Relaxed structures: P21/c SrBiO3(011) on I41/amd TbVO4(110)

1 cell of SrBiO3(011) on 2 of TbVO4(110), with [100] along [1-1-1]; the film is strained by +4.8% and −2.5% in the plane and −0.6% along its normal. The learned potential PET-MAD placed the film on the substrate, for up to three pairs of terminations. DFT then relaxed up to 6 Å on each side of the interface, with the rest of the substrate held and the rest of the film rigid, and the same atoms of each slab alone.

The interface (20 Bi, 124 O, 20 Sr, 16 Tb and 16 V atoms), relaxed in r2SCAN+rVV10:
196
Lattice="5.9414 0 0 0.7236 10.676 0 0 0 57.6" pbc="T T F"
O 4.623 1.217 6.537
O 4.66 4.12 6.529
O 2.014 6.555 6.537
O 2.051 9.458 6.529
V 4.636 2.67 7.4
V 2.027 8.008 7.4
Tb 2.968 0.001 7.63
Tb 6.301 5.339 7.63
O 3.202 2.3 8.35
O 0.593 7.638 8.35
O 6.064 3.04 8.359
O 3.455 8.378 8.359
O 1.379 0.423 9.113
O 1.947 4.92 9.118
O 4.712 5.761 9.113
O 5.28 10.258 9.118
V 0 0.001 10.029
Tb 1.666 2.67 9.976
V 3.332 5.339 10.029
Tb 4.999 8.008 9.976
O 3.534 3.924 10.944
O 0.925 9.262 10.944
O 5.744 1.411 10.95
O 3.135 6.749 10.95
O 2.774 1.417 11.588
O 0.56 3.92 11.591
O 6.106 6.755 11.588
O 3.893 9.258 11.591
V 2.971 0 12.519
Tb 4.637 2.669 12.519
V 0.362 5.338 12.519
Tb 2.028 8.007 12.519
O 4.338 0.435 13.448
O 4.936 4.903 13.448
O 1.729 5.773 13.448
O 2.327 10.241 13.448
O 0.299 2.234 14.109
O 3.034 3.104 14.109
O 3.631 7.572 14.109
O 6.366 8.442 14.109
Tb 0 0 15.039
V 1.666 2.669 15.039
Tb 3.333 5.338 15.039
V 4.999 8.007 15.039
O 1.876 1.249 15.968
O 1.457 4.089 15.968
O 5.208 6.587 15.968
O 4.789 9.427 15.968
O 4.846 1.249 16.629
O 4.428 4.089 16.629
O 2.237 6.587 16.629
O 1.819 9.427 16.629
Tb 2.971 0 17.559
V 4.637 2.669 17.559
Tb 0.362 5.338 17.559
V 2.028 8.007 17.559
O 3.27 2.234 18.488
O 6.004 3.104 18.488
O 0.661 7.572 18.488
O 3.395 8.442 18.488
O 1.367 0.435 19.149
O 1.965 4.903 19.149
O 4.7 5.773 19.149
O 5.298 10.241 19.149
V 0 0 20.079
Tb 1.666 2.669 20.079
V 3.333 5.338 20.079
Tb 4.999 8.007 20.079
O 5.718 1.43 20.972
O 3.506 3.925 21.022
O 3.112 6.768 20.973
O 0.926 9.274 21.031
O 0.515 3.962 21.599
O 2.732 1.416 21.734
O 6.057 6.791 21.741
O 3.887 9.27 21.668
Tb 4.619 2.667 22.557
V 0.379 5.334 22.602
Tb 2.027 7.981 22.613
V 3.721 10.66 22.635
O 1.815 5.699 23.416
O 4.409 0.389 23.493
O 5.013 4.844 23.618
O 2.409 10.188 23.638
O 0.387 2.142 23.906
O 3.703 7.417 24.049
O 3.205 2.966 24.368
O 6.506 8.375 24.367
V 1.583 2.781 24.921
V 4.933 8.052 25.057
Tb 3.488 5.281 25.222
Tb 0.783 10.568 25.15
O 1.363 4.303 25.618
O 4.558 9.549 25.72
O 1.441 1.653 26.204
O 4.865 6.91 26.31
O 4.348 4.253 27.052
Bi 3.77 1.77 27.228
O 0.811 9.724 27.269
Sr 0.731 3.743 27.888
Sr 4.414 8.65 28.151
O 2.72 0.203 28.299
O 2.14 5.854 28.336
O 5.438 1.574 28.582
O 2.891 2.895 28.766
Bi 3.746 4.909 29.129
Bi 1.449 10.537 29.052
O 4.59 6.838 29.897
O 5.524 4.248 29.967
O 2.455 8.913 30.051
O 5.691 9.754 30.198
Sr 3.69 1.244 30.456
Sr 1.127 6.672 30.529
O 1.257 1.099 30.662
O 2.666 4.572 30.927
Bi 4.164 8.415 31.515
Bi 0.872 3.259 31.589
O 4.895 2.024 32.357
Sr 1.271 10.467 32.546
O 0.417 5.237 32.675
O 2.851 7.064 32.832
O 6.042 8.165 32.919
Sr 3.9 4.772 33.058
O 3.737 10.282 33.079
O 2.069 2.461 33.377
Bi 3.729 1.381 34.056
Bi 1.121 6.719 34.056
O 5.389 0.297 34.736
O 4.447 3.148 35.04
Sr 4.28 8.67 35.057
O 2.143 5.266 35.182
O 5.326 6.374 35.272
O 1.823 8.191 35.445
Sr 0.968 2.969 35.566
O 2.563 0.739 35.755
Bi 3.967 4.891 36.524
Bi 1.356 10.23 36.525
O 5.371 9.043 37.29
Sr 1.023 6.809 37.479
O 0.169 1.58 37.608
O 2.603 3.406 37.765
O 5.794 4.507 37.852
Sr 3.653 1.115 37.992
O 3.489 6.625 38.012
O 2.545 9.479 38.31
Bi 0.873 3.061 38.989
Bi 4.205 8.399 38.99
O 5.864 7.316 39.669
Sr 4.032 5.013 39.99
O 4.923 10.167 39.973
O 1.895 1.608 40.115
O 5.078 2.716 40.205
O 1.575 4.533 40.378
Sr 1.443 9.988 40.499
O 3.038 7.758 40.689
Bi 3.719 1.234 41.457
Bi 1.108 6.573 41.459
O 5.123 5.385 42.224
Sr 0.775 3.152 42.413
O 0.645 8.598 42.541
O 3.079 10.425 42.698
O 5.546 0.85 42.785
O 3.242 2.967 42.945
Sr 4.128 8.133 42.925
O 2.297 5.822 43.243
Bi 3.957 4.742 43.923
Bi 1.349 10.08 43.922
O 5.616 3.658 44.602
Sr 3.784 1.355 44.924
O 4.675 6.51 44.906
O 2.37 8.627 45.048
O 5.554 9.735 45.139
O 1.327 0.876 45.311
Sr 1.196 6.33 45.432
O 2.79 4.1 45.622
Bi 4.2 8.252 46.311
Bi 0.931 2.971 46.383
O 4.945 1.509 47.213
Sr 1.197 10.109 47.336
O 0.497 4.859 47.517
O 6.07 7.825 47.604
O 2.884 6.892 47.65
O 3.647 10.04 47.887
O 2.226 2.464 48.148
Sr 3.961 4.548 48.173
Bi 3.657 1.093 48.836
Bi 1.153 6.472 48.875
Sr 4.21 8.105 49.603
O 5.699 10.227 49.689
O 4.548 2.584 49.89
O 2.338 5.206 49.91
O 5.388 6.036 49.878
Sr 0.951 3.221 50.104
O 1.853 8.308 50.117
O 1.936 0.752 50.357
Bi 1.296 10.048 51.083

The strained slab of P21/c SrBiO3(011) alone (20 Bi, 60 O and 20 Sr atoms), relaxed in r2SCAN+rVV10:
100
Lattice="5.9414 0 0 0.7236 10.676 0 0 0 38.4" pbc="T T F"
Bi 3.769 1.358 7.134
O 4.947 5.608 7.743
O 6.452 9.187 7.867
Sr 0.775 3.925 8.042
O 3.079 2.982 8.231
O 3.392 10.658 8.231
O 5.494 1.446 8.309
Sr 4.265 8.181 8.282
O 2.114 5.864 8.738
Bi 1.342 10.38 9.246
Bi 3.856 5.021 9.353
O 5.446 3.871 10.109
O 2.429 8.872 10.277
Sr 3.762 1.624 10.42
O 4.611 6.793 10.352
O 1.292 1.141 10.639
O 5.643 10.016 10.628
Sr 1.167 6.725 10.821
O 2.759 4.232 11.021
Bi 4.192 8.579 11.744
Bi 0.836 3.22 11.812
O 4.88 2.024 12.548
Sr 1.256 10.467 12.737
O 0.402 5.237 12.866
O 2.836 7.064 13.022
O 6.027 8.165 13.109
Sr 3.885 4.772 13.249
O 3.722 10.282 13.27
O 2.054 2.461 13.568
Bi 3.714 1.381 14.247
Bi 1.106 6.719 14.247
O 5.374 0.297 14.926
O 4.432 3.149 15.23
Sr 4.264 8.67 15.248
O 2.127 5.266 15.373
O 5.311 6.374 15.463
O 1.808 8.191 15.635
Sr 0.953 2.969 15.757
O 2.548 0.739 15.946
Bi 3.952 4.891 16.714
Bi 1.341 10.23 16.716
O 5.356 9.043 17.481
Sr 1.008 6.809 17.67
O 0.154 1.58 17.799
O 2.588 3.406 17.955
O 5.779 4.507 18.042
Sr 3.638 1.115 18.182
O 3.474 6.625 18.203
O 2.53 9.479 18.501
Bi 0.858 3.062 19.18
Bi 4.19 8.399 19.18
O 5.849 7.316 19.859
Sr 4.017 5.013 20.181
O 4.908 10.167 20.164
O 1.88 1.608 20.306
O 5.063 2.716 20.396
O 1.56 4.533 20.568
Sr 1.428 9.988 20.69
O 3.023 7.758 20.879
Bi 3.704 1.234 21.647
Bi 1.093 6.573 21.649
O 5.108 5.385 22.414
Sr 0.76 3.152 22.603
O 0.63 8.598 22.732
O 3.064 10.425 22.889
O 5.531 0.85 22.975
O 3.227 2.967 23.136
Sr 4.113 8.133 23.115
O 2.282 5.822 23.434
Bi 3.942 4.742 24.113
Bi 1.333 10.08 24.113
O 5.601 3.659 24.792
Sr 3.769 1.355 25.114
O 4.66 6.51 25.097
O 2.355 8.627 25.239
O 5.539 9.735 25.329
O 1.312 0.876 25.502
Sr 1.18 6.33 25.623
O 2.775 4.1 25.812
Bi 4.185 8.253 26.501
Bi 0.916 2.971 26.574
O 4.93 1.509 27.404
Sr 1.182 10.109 27.527
O 0.482 4.86 27.707
O 2.869 6.892 27.841
O 6.055 7.825 27.794
O 3.632 10.041 28.078
O 2.211 2.464 28.339
Sr 3.946 4.549 28.364
Bi 3.642 1.093 29.026
Bi 1.137 6.472 29.065
Sr 4.194 8.105 29.793
O 5.684 10.227 29.88
O 4.532 2.584 30.08
O 2.323 5.206 30.1
O 5.373 6.036 30.069
Sr 0.935 3.221 30.295
O 1.838 8.308 30.308
O 1.921 0.752 30.547
Bi 1.28 10.048 31.273
